Relaxed structures: amorphous Si57H43 at 2.019 g/cm³

A learned potential made each cell by melting and quenching, and DFT then relaxed it at 0 K.

A cell of the glass, at a fixed density (H62Si82), relaxed in r2SCAN+rVV10:
144
Lattice="12.4837 0 0 0 12.4837 0 0 0 12.4837" pbc="T T T"
Si 6.524 2.14 0.066
Si 10.797 6.177 0.129
H 4.499 8.687 0.208
Si 8.587 3.082 0.498
Si 8.552 5.471 0.486
Si 10.942 8.472 0.475
H 11.386 2.248 0.685
Si 0.092 3.125 0.676
Si 2.434 0.105 0.831
Si 5.867 8.478 0.798
Si 6.291 10.823 0.894
H 11.81 0.223 1.047
H 7.896 8.079 1.149
Si 3.57 3.964 1.426
H 2.78 5.222 1.533
Si 2.028 2.261 1.572
Si 8.363 11.92 1.582
Si 2.057 8.713 1.703
Si 0.414 11.919 1.681
Si 11.924 5.045 1.795
H 1.489 7.161 1.812
Si 4.406 11.874 1.826
H 8.258 5.683 1.937
H 4.757 5.978 1.914
Si 9.131 8.431 1.884
Si 12.413 9.702 1.874
Si 5.622 1.331 2.013
Si 9.094 1.611 2.264
H 10.563 1.497 2.5
Si 5.227 7.196 2.64
H 6.626 0.782 2.976
Si 0.689 6.512 3.042
Si 8.999 10.309 3.099
Si 4.801 3.115 3.224
Si 3.701 8.861 3.313
H 9.619 3.791 3.507
Si 9.121 6.865 3.546
Si 10.469 5.001 3.574
H 1.881 5.918 3.703
Si 1.681 2.129 3.833
Si 11.178 9.964 3.843
Si 0.559 0.117 3.914
Si 6.926 6.306 3.996
Si 4.018 11.749 4.099
Si 6.637 4.027 4.23
H 9.865 0.114 4.277
Si 8.183 2.267 4.324
H 1.129 3.429 4.294
Si 12.185 8.046 4.625
H 6.962 8.591 4.571
Si 3.762 1.572 4.684
H 9.46 7.645 4.774
H 11.22 5.051 4.856
Si 1.953 8.774 4.906
Si 7.614 9.886 4.898
Si 11.099 12.059 4.93
H 11.519 2.934 4.972
Si 1.993 11.098 5.074
H 9.322 2.604 5.232
H 6.773 6.704 5.412
Si 5.908 11.388 5.385
H 5.048 8.004 5.588
Si 7.221 0.735 5.783
H 1.109 6.141 5.834
H 4.101 4.116 6.148
H 3.44 6.216 6.24
Si 5.576 4.073 6.293
H 8.388 0.053 6.41
Si 11.838 2.732 6.406
H 2.057 4.274 6.431
Si 2.194 7.007 6.39
Si 10.75 7.74 6.483
H 8.538 4.424 6.603
H 10.052 6.437 6.634
Si 9.197 9.495 6.617
H 9.998 10.742 6.784
Si 11.078 0.634 6.994
Si 3.227 1.421 6.982
Si 5.319 8.253 7.023
Si 1.583 3.026 7.087
H 5.935 5.287 7.08
H 12.298 5.601 7.276
H 7.932 6.405 7.302
Si 2.132 11.841 7.254
Si 6.489 2.235 7.373
Si 5.498 10.507 7.499
H 9.789 0.569 7.727
Si 8.322 3.565 7.807
H 4.114 7.779 7.753
Si 11.584 4.473 7.933
H 9.52 2.714 7.965
Si 7.058 7.258 8.141
Si 0.179 12.269 8.365
H 10.336 5.029 8.495
Si 1.469 7.518 8.517
Si 11.781 8.232 8.499
Si 4.775 1.567 8.748
Si 8.375 9.037 8.734
Si 3.511 10.633 8.673
H 7.921 12.184 8.845
H 5.037 4.43 8.923
Si 7.157 10.934 9.117
Si 0.797 3.56 9.209
H 1.22 6.216 9.216
Si 11.668 10.401 9.262
H 11.204 7.431 9.622
H 10.299 10.849 9.639
H 9.428 8.666 9.701
Si 8.063 4.685 9.795
H 9.048 5.82 9.836
Si 3.025 8.594 9.848
Si 4.343 3.527 9.898
Si 6.259 6.161 10.013
Si 0.568 1.374 10.055
H 9.054 1.689 10.073
Si 4.241 12.271 10.098
Si 2.453 4.751 10.328
H 10.689 3.388 10.537
Si 4.002 6.572 10.488
H 1.755 11.235 10.567
Si 9.294 2.953 10.815
H 5.257 9.613 10.83
H 8.438 0.087 11.129
H 11.946 1.273 11.052
Si 0.577 10.474 11.088
Si 5.882 10.964 11.061
Si 2.569 0.903 11.185
H 11.319 5.721 11.29
H 6.581 1.204 11.385
H 8.327 8.076 11.398
H 3.201 2.24 11.468
H 8.952 10.28 11.47
H 0.876 7.381 11.67
H 10.688 9.181 11.675
H 0.225 3.605 11.761
H 2.146 4.641 11.785
Si 1.723 8.611 11.813
H 10.658 12.025 11.805
Si 7.235 7.164 11.858
H 4.022 6.657 11.987
H 12.41 11.428 12.004
Si 9.239 11.648 11.956
Si 5.083 3.859 12.114
H 5.895 5.096 12.31

A cell of the glass, at a fixed density (H62Si82), relaxed in r2SCAN+rVV10:
144
Lattice="12.4837 0 0 0 12.4837 0 0 0 12.4837" pbc="T T T"
Si 11.873 0.461 0.345
Si 12.059 5.741 0.407
Si 5.12 7.898 0.386
Si 12.329 10.625 0.417
Si 9.337 3.237 0.584
Si 1.371 7.224 0.575
Si 5.631 1.961 0.736
H 3.71 4.696 0.661
H 4.567 6.563 0.717
Si 2.586 1.442 0.884
Si 2.58 3.756 0.971
Si 8.135 12.147 1.007
Si 3.96 9.759 1.098
Si 7.275 8.114 1.157
H 2.438 6.475 1.295
Si 1.644 9.422 1.305
H 4.883 3.048 1.397
Si 10.682 9.274 1.418
Si 0.462 1.915 1.673
H 7.275 9.459 1.82
Si 10.945 4.434 1.914
H 6.625 4.015 2.061
H 12.077 3.437 2.213
Si 7.817 3.182 2.34
H 2.056 4.233 2.289
Si 6.959 1.044 2.387
H 4.393 5.781 2.368
H 8.963 5.841 2.365
H 11.387 8.41 2.408
Si 9.427 10.896 2.482
Si 2.948 0.199 2.818
Si 7.753 6.598 2.79
H 1.484 9.356 2.787
H 1.696 11.869 2.901
H 10.38 11.972 2.865
H 10.402 2.135 3.01
Si 4.453 10.92 3.046
H 0.492 1.482 3.123
H 6.69 5.625 3.107
H 12.397 11.05 3.191
H 8.476 3.74 3.542
H 10.646 6.976 3.729
H 4.234 2.86 3.79
Si 4.167 5.973 3.816
Si 11.048 5.553 3.919
Si 6.334 11.9 3.885
H 2.878 1.119 3.983
H 0.049 5.536 4.003
H 2.755 6.416 4.011
H 0.431 7.721 3.977
H 1.833 4.185 4.079
Si 8.057 10.342 4.271
H 11.061 0.337 4.428
Si 10.606 1.746 4.426
Si 7.697 8.026 4.56
Si 0.452 11.207 4.559
H 10.459 9.346 4.733
Si 4.622 3.885 4.804
Si 5.412 7.64 4.848
H 0.777 0.216 4.851
H 6.101 3.789 4.945
Si 4.189 9.633 4.98
H 8.793 4.213 5.233
H 5.839 12.461 5.171
H 7.526 2.446 5.273
Si 0.5 7.99 5.438
H 11.762 11.012 5.428
H 8.275 0.193 5.463
Si 1.473 4.149 5.519
Si 1.959 9.76 5.573
H 3.825 0.153 5.671
Si 8.669 1.602 5.662
Si 12.146 2.75 5.84
Si 9.862 5.017 5.874
Si 10.838 8.711 6.039
H 4.84 10.42 6.077
Si 9.071 7.175 6.292
Si 0.783 0.862 6.514
H 7.555 4.244 6.514
Si 1.28 6.198 6.639
Si 8.09 10.533 6.581
Si 3.07 0.924 6.677
Si 3.31 3.26 6.666
H 7.219 9.362 6.845
H 10.6 11.802 6.824
Si 5.478 6.677 6.939
H 1.95 10.238 6.98
H 6.711 1.503 7.101
H 9.015 1.793 7.098
H 7.386 11.708 7.125
H 12.476 12.24 7.078
Si 10.216 10.502 7.454
H 5.402 12.025 7.515
Si 10.999 3.773 7.564
Si 6.625 4.677 7.561
H 5.655 3.572 7.719
Si 3.328 6.589 7.748
H 6.077 7.735 7.808
H 3.26 0.269 7.986
Si 5.982 0.74 8.138
H 0.832 1.603 8.164
H 1.241 11.169 8.195
Si 12.291 5.496 8.348
H 0.793 8.735 8.272
H 4.876 1.625 8.566
Si 8.672 7.214 8.568
H 4.5 10.825 8.626
Si 3.277 4.481 8.707
H 6.643 9.871 8.728
Si 10.879 7.087 9.328
H 2.721 2.09 9.426
Si 7.806 5.22 9.472
Si 7.27 8.797 9.542
Si 1.479 1.296 9.57
Si 3.486 8.028 9.573
Si 0.198 8.453 9.619
Si 1.638 11.483 9.589
Si 10.607 2.741 9.685
Si 3.648 10.342 9.742
Si 10.314 11.048 9.73
H 5.656 2.86 9.982
Si 1.375 4.964 9.962
Si 7.243 0.504 10.062
Si 9.512 0.735 10.066
Si 4.732 3.919 10.416
H 4.149 1.171 10.532
Si 5.5 7.737 10.617
Si 12.358 10.464 10.632
H 6.915 1.777 10.75
Si 1.748 7.14 10.764
Si 9.35 4.274 10.939
Si 8.706 9.853 10.949
Si 6.168 5.595 11.038
Si 12.418 2.005 11.078
Si 10.382 6.323 11.436
H 3.857 3.353 11.471
Si 7.022 11.288 11.664
Si 4.713 10.928 11.752
Si 4.206 0.674 11.926
Si 0.813 3.943 11.967
Si 9.683 0.981 12.417
H 6.668 2.688 12.416
H 6.724 5.431 12.418
Si 9.263 8.161 12.417

A cell of the glass, at a fixed density (H62Si82), relaxed in r2SCAN+rVV10:
144
Lattice="12.4837 0 0 0 12.4837 0 0 0 12.4837" pbc="T T T"
H 7.78 2.844 0.042
Si 2.191 0.282 0.119
H 3.155 7.548 0.068
Si 4.466 3.344 0.24
Si 6.348 6.817 0.169
H 10.262 11.166 0.16
Si 4.337 1.048 0.334
H 1.69 9.657 0.303
Si 11.365 2.108 0.387
Si 5.878 9.062 0.414
Si 2.193 3.799 0.512
H 7.828 0.349 0.62
Si 8.401 5.947 0.735
Si 9.521 10.266 1.091
Si 2.313 10.696 1.143
Si 7.819 3.73 1.248
H 11.403 5.131 1.24
H 3.772 10.416 1.229
H 10.244 1.766 1.291
Si 1.05 1.924 1.254
Si 3.191 7.148 1.492
Si 11.328 9.006 1.729
H 11.629 12.101 1.998
Si 5.682 3.965 2.116
Si 1.897 5.397 2.145
Si 5.231 6.214 2.079
H 8.791 3.151 2.208
H 2.934 8.394 2.247
H 9.218 0.711 2.281
Si 12.138 5.462 2.504
Si 4.633 0.556 2.579
Si 6.08 9.409 2.737
Si 8.765 11.834 2.673
Si 8.798 6.606 2.992
Si 11.811 10.97 2.957
Si 6.496 11.675 2.96
H 10.488 3.182 3.32
H 5.745 6.899 3.302
Si 10.999 7.309 3.256
Si 1.547 10.703 3.314
Si 0.788 1.8 3.52
Si 4.475 2.693 3.57
H 8.687 5.237 3.592
Si 11.831 3.586 3.795
H 0.04 0.588 3.924
Si 2.98 4.453 3.973
H 1.644 7.374 3.968
Si 3.48 11.715 4.147
H 7.891 2.655 4.234
H 10.384 1.679 4.325
Si 4.318 9.477 4.301
H 1.998 1.852 4.377
H 4.013 5.427 4.442
Si 2.12 8.724 4.386
Si 7.591 8.081 4.461
Si 10.066 11.277 4.517
H 2.089 4.194 5.144
H 11.903 3.833 5.244
H 9.77 3.952 5.185
Si 6.605 12.191 5.178
Si 7.208 1.932 5.343
H 6.861 5.163 5.45
Si 11.227 8.089 5.434
Si 10.409 0.875 5.559
Si 9.286 9.338 5.575
H 1.245 0.297 5.85
Si 5.039 2.525 5.784
H 0.239 10.763 5.82
Si 5.649 8.357 5.883
H 7.656 11.399 5.868
Si 4.483 0.204 6.021
Si 7.857 6.163 5.975
Si 0.61 9.339 6.04
H 0.349 5.666 6.094
H 2.857 6.609 6.098
H 11.725 1.053 6.226
Si 9.699 4.842 6.362
H 0.746 3.539 6.68
Si 11.559 6.187 6.683
Si 4.177 6.62 6.803
Si 8.723 1.584 6.995
H 3.415 9.846 7.053
Si 1.445 12.334 7.241
Si 4.725 4.267 7.301
Si 6.198 9.943 7.532
Si 3.481 11.252 7.528
Si 8.49 9.955 7.707
H 6.141 4.332 7.794
H 0.175 11.852 7.848
Si 9.176 12.135 8.15
H 10.673 12.064 8.057
H 6.084 0.185 8.162
Si 0.746 3.4 8.156
Si 9.305 3.474 8.169
Si 7.386 6.456 8.224
Si 0.378 8.955 8.319
H 11.292 9.444 8.355
H 5.956 6.739 8.489
Si 2.016 1.576 8.632
H 8.237 7.588 8.68
Si 12.338 6.771 8.82
Si 3.772 7.765 8.82
H 2.484 8.531 8.765
Si 4.029 2.64 8.878
H 3.775 11.364 8.984
H 11.3 1.403 9.247
Si 11.251 2.894 9.198
Si 5.751 1.128 9.271
Si 1.495 5.212 9.324
Si 9.936 9.217 9.421
H 0.901 9.855 9.369
Si 5.588 8.982 9.494
H 7.021 1.871 9.553
Si 8.035 4.741 9.656
H 4.765 5.143 9.725
H 1.506 11.356 10.008
Si 3.551 5.912 10.077
H 3.689 3.167 10.232
H 6.495 8.042 10.212
H 10.361 10.389 10.234
Si 9.039 0.423 10.319
H 6.916 4.037 10.342
Si 1.374 0.289 10.441
H 9.224 1.888 10.497
Si 10.827 7.328 10.51
H 10.517 12.337 10.69
H 8.392 9.18 10.793
H 3.178 10.023 11.202
Si 4.661 10.157 11.224
Si 5.41 12.348 11.193
Si 11.198 3.825 11.341
Si 9.582 5.523 11.268
H 12.246 9.876 11.396
Si 11.837 0.32 11.525
H 5.144 3.872 11.516
Si 0.789 4.791 11.462
H 3.441 5.898 11.549
H 5.758 6.114 11.485
Si 7.586 12.078 11.846
H 1.049 7.991 11.981
H 0.629 6.13 12.077
Si 12.161 8.547 12.05
Si 7.879 9.809 12.098
H 12.02 11.598 12.362

A cell of the glass, at a fixed density (H62Si82), relaxed in r2SCAN+rVV10:
144
Lattice="12.4837 0 0 0 12.4837 0 0 0 12.4837" pbc="T T T"
H 7.478 7.965 0.026
Si 5.627 11.104 0.078
H 12.104 12.277 0.077
Si 10.787 7.864 0.198
Si 7.561 5.057 0.256
Si 10.138 2.139 0.393
Si 4.287 3.499 0.449
Si 7.865 10.78 0.571
Si 6.524 3.033 0.674
H 12.371 5.326 0.889
Si 11.878 9.622 1.137
Si 7.055 7.156 1.188
Si 4.73 7.56 1.219
Si 2.511 12.462 1.158
H 9.048 1.742 1.32
Si 12.193 2.601 1.314
Si 10.884 5.844 1.308
Si 1.302 6.046 1.269
H 8.44 11.918 1.331
H 7.961 9.603 1.449
H 5.544 1.034 1.642
Si 4.722 12.309 1.914
H 6.839 2.541 2.039
Si 0.894 8.12 2.182
H 12.107 3.721 2.291
H 7.979 7.541 2.286
Si 0.77 0.948 2.473
H 3.518 10.012 2.461
Si 4.379 3.829 2.712
Si 3.171 8.571 2.653
H 5.573 4.718 2.887
Si 10.438 10.02 2.893
H 1.06 10.573 2.905
H 10.149 11.49 2.886
Si 2.296 4.723 3.026
H 5.202 11.533 3.082
H 10.128 1.255 3.279
H 8.05 2.52 3.362
H 6.017 6.83 3.399
H 7.167 9.466 3.5
H 8.026 11.737 3.557
Si 10.879 5.941 3.674
Si 1.912 2.547 3.783
Si 4.131 1.838 3.879
Si 8.548 9.124 3.906
H 6.486 0.971 3.997
H 7.874 5.912 4.012
Si 9.284 2.161 4.101
H 11.323 9.879 4.099
Si 0.283 7.229 4.256
Si 1.257 10.941 4.338
Si 8.905 6.906 4.427
H 5.156 9.877 4.477
H 2.709 11.236 4.454
Si 12.274 0.228 4.552
Si 7.211 12.33 4.651
Si 5.637 7.053 4.807
Si 3.511 7.878 4.815
Si 10.234 4.044 4.921
Si 2.123 5.982 4.96
Si 5.507 10.968 5.421
H 6.684 7.86 5.491
H 8.991 4.556 5.571
Si 0.543 9.123 5.567
H 4.349 11.883 5.569
Si 0.634 2.097 5.665
Si 5.067 2.864 5.723
H 6.491 2.407 5.839
H 9.019 6.799 5.91
Si 9.401 9.898 5.891
Si 8.807 0.889 6.006
Si 5.203 5.188 6.046
Si 10.612 11.882 6.05
H 10.282 8.705 6.063
H 12.062 6.751 6.386
H 2.376 12.108 6.356
H 11.935 9.403 6.49
Si 2.553 8.954 6.617
Si 11.556 3.426 6.711
H 5.789 10.357 6.729
H 3.128 10.294 6.908
H 6.294 0.304 7.036
Si 1.995 0.891 7.023
H 7.848 3.708 7.109
Si 3.111 5.515 7.097
H 5.369 8.04 7.181
Si 11.689 5.637 7.295
Si 3.867 2.013 7.539
Si 6.885 4.759 7.518
H 8.097 5.873 7.7
H 6.958 9.234 7.821
Si 8.309 9.827 7.895
H 12.321 10.153 8.096
Si 5.442 0.518 8.238
Si 11.665 11.483 8.183
Si 8.62 1.457 8.283
Si 9.63 6.092 8.305
Si 2.78 7.466 8.353
Si 4.892 8.332 8.562
H 4.808 9.808 8.704
Si 10.608 2.696 8.796
Si 3.388 3.892 8.77
H 11.119 8.623 8.79
H 5.187 11.659 8.783
Si 0.958 0.246 8.941
H 7.675 7.292 9.045
Si 9.678 8.295 8.983
H 2.444 10.063 9.148
Si 8.352 11.74 9.192
Si 6.668 2.028 9.444
Si 5.683 4.134 9.384
Si 12.395 5.705 9.467
H 3.735 11.926 9.882
Si 10.31 4.715 10.037
Si 1.129 7.608 10.021
Si 6.571 7.664 9.953
Si 2.417 11.285 9.999
Si 10.362 11.307 10.149
H 7.178 11.633 10.097
Si 12.23 1.704 10.176
H 0.553 8.962 10.224
Si 1.678 4.432 10.296
H 9.363 8.193 10.42
H 7.003 8.85 10.734
H 10.592 9.955 10.723
H 4.33 8.783 10.755
H 3.534 1.354 10.867
Si 6.16 5.685 11.006
H 8.803 2.195 11.263
H 11.381 7.401 11.388
H 5.46 12.022 11.391
Si 7.423 1.66 11.548
Si 2.164 6.275 11.6
Si 11.071 0.388 11.654
Si 0.927 2.859 11.768
H 7.706 0.273 11.949
H 8.719 10.49 11.878
Si 2.921 1.775 12.165
Si 4.276 9.28 12.164
Si 2.328 10.603 12.193
Si 9.771 4.402 12.31
Si 4.261 5.767 12.308
H 9.342 8.069 12.435
H 1.011 9.91 12.355

A cell of the glass, at a fixed density (H62Si83), relaxed in r2SCAN+rVV10:
145
Lattice="12.5329 0 0 0 12.5329 0 0 0 12.5329" pbc="T T T"
H 12.507 0.593 0.089
Si 11.23 12.372 0.24
H 4.566 6.662 0.284
H 11.957 8.692 0.378
H 1.556 9.953 0.435
H 10.667 4.387 0.515
H 9.263 9.743 0.526
Si 7.497 5.221 0.607
H 4.96 1.064 0.687
H 0.845 7.126 0.739
Si 9.656 1.375 0.934
H 1.425 1.854 0.863
Si 1.496 5.816 0.984
Si 7.631 0.283 1.235
Si 4.423 3.601 1.21
H 8.501 4.293 1.175
H 9.603 6.773 1.25
Si 3.796 5.872 1.291
H 12.329 2.624 1.641
Si 4.169 0.332 1.709
H 6.722 5.846 1.705
H 6.842 8.303 1.689
Si 11.669 8.864 1.829
Si 2.066 10.166 1.827
Si 4.336 10.553 1.813
H 6.733 1.221 1.958
Si 2.015 1.251 2.09
H 9.944 4.998 2.272
Si 11.459 11.164 2.268
Si 9.777 7.691 2.405
Si 11.145 2.302 2.482
H 7.642 2.732 2.506
Si 7.787 8.854 2.726
Si 7.834 11.144 2.775
Si 1.048 11.895 2.929
Si 1.084 4.989 3.138
H 5.559 7.681 3.103
H 4.97 10.091 3.077
Si 0.991 8.658 3.229
Si 4.419 6.769 3.333
Si 10.206 4.135 3.439
H 7.73 6.275 3.409
H 11.574 1.322 3.519
Si 4.525 3.101 3.536
Si 2.245 3.041 3.598
H 10.124 6.903 3.612
H 6.666 11.423 3.634
Si 8.124 3.217 3.816
H 2.098 5.838 3.837
Si 4.596 0.74 3.895
Si 9.812 11.427 3.903
H 7.237 8.627 4.084
Si 7.343 5.237 4.396
Si 2.762 7.854 4.477
Si 2.723 11.88 4.593
Si 5.075 5.045 4.744
Si 11.836 5.156 4.687
H 9.134 8.391 4.918
Si 12.275 9.191 5.14
Si 9.986 9.55 5.235
H 4.98 9.845 5.332
Si 7.844 1.668 5.492
H 6.2 7.912 5.492
Si 3.495 9.851 5.513
Si 6.061 0.16 5.564
H 6.538 11.291 5.604
Si 9.736 0.378 5.656
Si 1.978 2.757 5.891
H 9.816 6.599 5.938
H 2.26 5.132 6.015
Si 12.324 3.381 6.11
Si 12.285 7.03 6.107
Si 8.546 5.885 6.225
Si 2.003 6.59 6.256
Si 2.471 0.594 6.455
Si 6.764 7.225 6.689
H 9.322 12.019 6.778
Si 11.358 1.454 6.882
Si 5.038 5.698 7.007
Si 12.53 10.443 7.122
Si 4.639 0.393 7.448
H 12.185 4.258 7.383
H 7.731 11.369 7.373
Si 10.358 9.797 7.494
Si 0.578 0.108 7.634
Si 7.815 2.388 7.674
Si 3.467 7.153 7.941
H 0.852 9.485 7.863
Si 3.507 9.486 7.874
Si 8.713 4.49 8.044
H 10.636 1.846 8.123
Si 2.377 3.321 8.124
H 10.447 8.431 8.061
H 10.156 4.203 8.306
H 8.648 1.357 8.363
Si 11.998 6.719 8.396
H 9.56 10.623 8.415
Si 4.572 3.97 8.504
Si 7.271 8.43 8.523
Si 5.765 2.046 8.646
Si 7.218 10.706 8.593
Si 0.56 4.667 8.784
H 10.605 6.4 8.809
H 8.673 8.011 8.792
Si 4.961 11.064 8.783
Si 1.512 1.383 9.365
H 12.118 3.749 9.424
Si 1.932 9.745 9.608
H 1.298 11.093 9.604
H 11.472 11.196 9.774
Si 8.005 5.599 9.955
Si 0.232 8.208 10.021
H 10.668 0.902 10.086
H 0.411 1.936 10.22
Si 3.926 6.659 10.158
Si 6.233 7.194 10.169
H 9.153 6.478 10.287
H 8.232 2.368 10.444
H 11.562 8.996 10.4
H 1.3 5.051 10.482
Si 8.374 11.194 10.546
Si 10.544 12.032 10.582
Si 4.287 4.47 10.72
Si 6.812 2.036 10.765
H 2.756 9.767 10.841
H 10.614 3.219 10.889
H 8.184 4.454 10.887
H 11.046 5.609 11.028
Si 4.678 11.622 11.034
Si 2.9 0.684 11.129
H 3.104 7.498 11.059
H 0.575 7.344 11.181
H 9.594 8.331 11.204
Si 6.79 12.458 11.648
Si 11.247 4.291 11.692
Si 1.032 4.269 11.832
Si 8.589 9.252 11.805
H 1.872 0.01 11.982
Si 2.96 2.93 11.969
Si 6.038 3.816 12.084
Si 6.576 8.169 12.227
H 3.662 8.781 12.199
Si 4.851 9.662 12.301
H 8.257 6.226 12.373
H 9.378 2.419 12.451

A cell of the glass, at a fixed density (H62Si82), relaxed in r2SCAN+rVV10:
144
Lattice="12.4837 0 0 0 12.4837 0 0 0 12.4837" pbc="T T T"
Si 1.294 1.011 0.137
H 1.441 6.428 0.168
H 6.519 9.568 0.239
Si 11.017 5.779 0.329
H 5.457 6.38 0.584
Si 0.752 5.235 0.673
H 3.28 6.426 0.679
Si 6.706 10.95 0.728
Si 9.306 1.691 0.818
Si 6.947 1.592 0.904
Si 9.967 3.862 0.944
H 12.42 8.03 0.942
Si 1.012 9.043 0.933
H 8.183 11.049 0.891
Si 4.82 2.652 1.087
H 5.062 8.656 1.19
H 2.312 8.437 1.328
H 3.279 11.021 1.418
H 11.268 11.293 1.478
Si 7.881 4.682 1.638
H 10.693 6.586 1.551
Si 5.507 7.352 1.715
H 4.125 1.5 1.751
H 8.74 7.946 1.89
H 0.641 10.076 1.926
H 0.981 5.256 2.133
H 6.89 0.771 2.168
Si 1.184 0.682 2.35
Si 7.723 6.939 2.305
H 2.838 5.935 2.593
Si 11.634 12.164 2.628
Si 11.396 3.392 2.699
Si 5.917 3.893 2.674
Si 2.848 11.649 2.707
H 9.212 10.835 2.89
Si 10.178 1.434 2.969
H 2.214 3.625 3.003
H 0.506 7.479 3.021
Si 6.145 10.919 2.982
H 5.603 9.551 3.207
Si 1.052 2.742 3.31
Si 3.927 6.656 3.287
H 10.721 8.786 3.392
H 1.646 8.896 3.681
H 9.687 5.899 3.753
Si 4.663 12.432 3.847
Si 5.215 2.159 4.046
Si 10.982 5.209 3.999
H 3.368 7.813 4.024
Si 8.209 11.146 3.961
Si 0.308 6.659 4.235
Si 1.928 10.216 4.276
Si 5.365 5.328 4.42
H 1.491 5.788 4.411
Si 7.132 6.835 4.532
Si 8.718 0.829 4.598
H 3.966 2.752 4.599
Si 12.276 11.153 4.561
H 6.376 8.098 4.756
Si 10.897 9.341 4.776
H 4.852 9.576 5.025
H 8.352 8.449 5.319
H 4.353 12.163 5.28
Si 7.023 2.157 5.386
Si 0.521 2.583 5.57
H 2.503 4.871 5.638
H 5.024 4.647 5.697
Si 8.879 9.8 5.7
Si 3.6 9.71 5.811
Si 11.283 4.192 6.014
Si 12.114 0.397 6.106
Si 12.091 7.905 6.086
H 6.084 11.42 6.297
Si 8.311 6.218 6.43
H 6.796 1.24 6.546
Si 2.308 3.705 6.529
Si 9.853 0.752 6.633
H 3.615 3.033 6.621
H 4.705 6.901 6.588
Si 7.741 3.929 6.675
H 3.862 10.772 6.799
H 2.318 6.912 6.906
H 6.263 8.663 6.859
Si 10.649 6.285 6.953
Si 3.554 7.732 7.009
H 2.371 12.042 7.004
Si 9.743 2.993 7.184
H 3.892 1.52 7.622
H 12.101 2.239 7.558
Si 7.388 8.06 7.631
Si 1.022 11.774 7.571
Si 0.391 9.461 7.699
Si 6.245 11.882 7.698
H 3.916 5.023 8.104
Si 8.819 9.829 8.145
Si 8.476 12.123 8.176
Si 5.138 1.304 8.397
H 5.913 6.241 8.382
Si 6.539 3.198 8.501
H 5.848 10.756 8.612
Si 1.606 4.194 8.659
Si 5.207 5.026 8.84
H 3.578 10.262 8.833
Si 10.979 9.897 8.931
Si 12.373 2.613 8.991
H 6.726 7.857 9.058
Si 3.542 8.791 9.07
Si 10.931 5.821 9.153
H 11.047 11.385 9.152
H 7.937 5.748 9.303
Si 10.272 3.582 9.375
Si 0.86 0.579 9.494
H 2.716 3.682 9.521
Si 0.693 6.168 9.523
Si 1.32 8.475 9.563
H 2.242 0.99 9.867
Si 8.174 2.931 10.226
Si 8.377 0.599 10.31
Si 4.517 0.875 10.583
Si 8.327 9.707 10.558
H 3.658 12.149 10.613
Si 7.982 6.159 10.749
H 0.676 3.419 10.832
H 2.623 6.203 10.834
Si 6.824 8.115 10.804
H 0.622 5.741 10.942
Si 10.151 6.855 11.006
H 7.787 10.982 11.044
Si 5.061 4.731 11.098
Si 4.599 8.46 11.055
Si 10.452 9.104 11.07
H 2.433 10.724 11.231
Si 1.088 10.076 11.344
Si 12.383 12.154 11.355
Si 6.465 0.176 11.64
Si 3.738 2.917 11.551
Si 10.107 0.116 11.772
Si 3.755 6.457 11.778
Si 7.221 4.323 11.885
H 4.314 9.673 11.867
Si 1.477 3.262 12.082
H 2.641 0.495 12.253
H 11.049 9.543 12.357
H 9.7 11.345 12.443
